Relaxed crystal structures

CuPdS2 (P21/c), relaxed in r2SCAN:
{"group": "P2_1/c", "cell": {"a": 4.813, "b": 9.726, "c": 5.719, "beta": 98.13}, "sites": [["Pd", "2a", 0, 0, 0], ["Pd", "2d", 0.5, 0, 0.5], ["Cu", "4e", 0.2535, 0.2501, -0.0436], ["S", "4e", 0.9176, 0.0804, 0.3797], ["S", "4e", 0.609, 0.1442, 0.8259]]}

CsCu3S3 (Pm-3n), relaxed in r2SCAN:
{"group": "Pm-3n", "cell": {"a": 6.52}, "sites": [["Cs", "2a", 0, 0, 0], ["Cu", "6c", 0.25, 0, 0.5], ["S", "6d", 0.25, 0.5, 0]]}

CsCu3S3 (Cmcm), relaxed in r2SCAN:
{"group": "Cmcm", "cell": {"a": 3.87, "b": 15.175, "c": 11.023}, "sites": [["Cs", "4a", 0, 0, 0], ["Cu", "4c", 0, 0.2194, 0.25], ["Cu", "8f", 0, 0.2584, 0.5899], ["S", "4c", 0, 0.6373, 0.25], ["S", "8f", 0, 0.3254, 0.097]]}
